Relaxed point defects in RhSb (Pnma)

Each is one defect in a periodic cell, named by the atoms that it adds and removes. Nearby atoms may have rearranged, and its site needn't be the most stable one. Unless it was free, the lattice is the bulk crystal's, which may come from another functional.

One interstitial H atom (HRh8Sb8), relaxed in r2SCAN with the lattice free:
17
Lattice="6.0077 3.876 -0.0129 -6.0632 3.9599 -0.0083 -0.0302 3.9012 6.4084" pbc="T T T"
H -0.423 7.424 0.308
Sb 1.877 2.875 0.632
Sb 1.907 6.775 0.636
Rh 0.042 0.927 1.302
Rh 0.097 4.822 1.332
Rh 3.094 4.817 2.004
Rh -2.954 4.877 1.983
Sb -1.151 2.905 2.691
Sb -1.183 6.804 2.701
Sb 1.235 4.862 3.849
Sb 1.216 8.736 3.813
Rh 3.037 6.809 4.53
Rh -3.067 6.89 4.497
Rh -0.013 6.802 5.206
Rh 0.001 10.681 5.207
Sb -1.864 4.945 5.85
Sb -1.8 8.784 5.885

One interstitial B atom (BRh32Sb32), relaxed in r2SCAN with the lattice free:
65
Lattice="-6.0282 -7.7978 -6.3946 -6.0565 -7.7978 6.4214 -24.1694 -15.5957 0.0536" pbc="T T T"
Rh -9.081 -10.757 -4.46
Rh -27.138 -22.386 -4.417
Rh -21.116 -18.518 -4.443
Rh -15.094 -14.629 -4.43
Sb -25.366 -20.456 -3.75
Sb -19.312 -16.579 -3.783
Sb -13.282 -12.701 -3.777
Sb -7.4 -8.781 -3.657
Sb -29.013 -22.448 -2.599
Sb -22.961 -18.531 -2.607
Sb -16.943 -14.611 -2.601
Sb -10.922 -10.749 -2.603
Rh -15.156 -12.645 -1.956
Rh -27.241 -20.512 -1.929
Rh -21.156 -16.579 -1.944
Rh -9.215 -8.781 -1.852
Rh -18.161 -16.579 -1.254
Rh -12.138 -12.706 -1.256
Rh -6.077 -4.929 -1.274
Rh -30.269 -24.376 -1.233
Rh -24.222 -20.451 -1.229
Rh -24.153 -16.579 -1.187
Rh -18.162 -12.633 -1.247
Rh -12.146 -8.781 -1.241
Sb -26.071 -18.563 -0.564
Sb -19.895 -18.571 -0.594
Sb -19.895 -14.586 -0.594
Sb -13.987 -14.595 -0.591
Sb -13.92 -10.734 -0.571
Sb -7.897 -6.838 -0.557
Sb -32.066 -26.319 -0.503
Sb -26.005 -22.423 -0.544
Sb -28.398 -24.376 0.603
Sb -22.35 -20.487 0.6
Sb -22.028 -16.579 0.558
Sb -16.334 -16.579 0.606
Sb -16.333 -12.651 0.594
Sb -10.265 -12.67 0.573
Sb -10.314 -8.781 0.63
Sb -4.249 -4.911 0.567
B -24.296 -16.579 0.849
Rh -12.087 -14.619 1.24
Rh -6.028 -6.854 1.248
Rh -30.197 -26.303 1.301
Rh -24.16 -22.402 1.298
Rh -24.172 -18.539 1.267
Rh -18.11 -18.537 1.296
Rh -18.11 -14.62 1.296
Rh -12.075 -10.756 1.271
Rh -27.173 -22.437 1.978
Rh -21.11 -18.569 1.978
Rh -15.137 -14.602 1.962
Rh -9.066 -10.73 1.964
Sb -13.33 -12.68 2.646
Sb -7.282 -8.781 2.627
Sb -25.414 -20.477 2.673
Sb -19.322 -16.579 2.66
Sb -29.018 -22.424 3.815
Sb -22.985 -18.507 3.795
Sb -16.978 -14.61 3.818
Sb -10.915 -10.748 3.794
Rh -27.251 -20.478 4.507
Rh -21.182 -16.579 4.48
Rh -15.167 -12.68 4.48
Rh -9.119 -8.781 4.478

One interstitial C atom (CRh32Sb32), relaxed in r2SCAN with the lattice free:
65
Lattice="6.0038 7.8339 6.4268 5.9939 7.8339 -6.4173 0.0198 15.6677 25.6882" pbc="T T T"
Sb 4.793 6.846 -3.764
Rh 5.978 10.792 -1.241
Sb 1.787 2.929 0.612
Sb 7.809 10.776 0.598
Rh 6.043 8.81 1.3
Rh 3.1 4.822 1.985
Rh 9.031 12.726 1.959
Sb 4.844 10.802 2.643
Sb 4.86 6.846 2.682
Sb 7.198 12.739 3.802
Rh 2.982 6.846 4.486
Rh 8.965 14.68 4.54
Rh 5.977 10.777 5.158
Sb 10.246 16.691 5.847
Sb 4.205 8.807 5.852
Sb 1.813 6.846 6.995
C 6.102 14.68 7.136
Sb 8.172 14.68 7.08
Rh 6.029 8.76 7.711
Rh 5.994 12.639 7.792
Rh 3.037 8.8 8.376
Rh 9.104 16.704 8.411
Sb 4.797 10.725 9.079
Sb 4.755 14.68 9.075
Sb 7.215 12.719 10.222
Sb 7.215 16.642 10.222
Rh 2.976 10.753 10.908
Rh 8.984 18.572 10.899
Rh 5.981 14.68 11.548
Rh 11.889 22.514 11.534
Rh 5.988 18.569 11.603
Sb 4.192 12.72 12.27
Sb 10.16 20.518 12.276
Sb 7.819 18.585 13.442
Sb 1.797 10.764 13.457
Rh 6.042 12.731 14.083
Rh 6.042 16.63 14.083
Rh 3.034 12.713 14.799
Rh 9.003 20.571 14.787
Sb 4.797 14.68 15.46
Sb 4.854 18.558 15.487
Sb 7.208 16.621 16.646
Sb 7.207 20.545 16.675
Rh 2.944 14.68 17.361
Rh 8.953 22.514 17.384
Rh 5.987 18.584 18.003
Rh 5.977 22.514 18.031
Sb 4.166 16.676 18.693
Sb 10.196 24.474 18.697
Sb 1.805 14.68 19.852
Sb 7.826 22.514 19.883
Rh 6.004 16.722 20.636
Rh 6.039 20.6 20.555
Rh 3.009 16.624 21.204
Rh 9.038 24.482 21.225
Sb 4.807 18.635 21.924
Sb 7.207 20.545 23.082
Sb 7.207 24.483 23.082
Rh 8.993 26.456 23.743
Rh 2.986 18.607 23.752
Rh 5.965 22.514 24.432
Sb 4.262 20.503 25.109
Sb 10.218 28.388 25.123
Rh 6.063 20.551 26.989
Sb 7.217 24.483 29.519
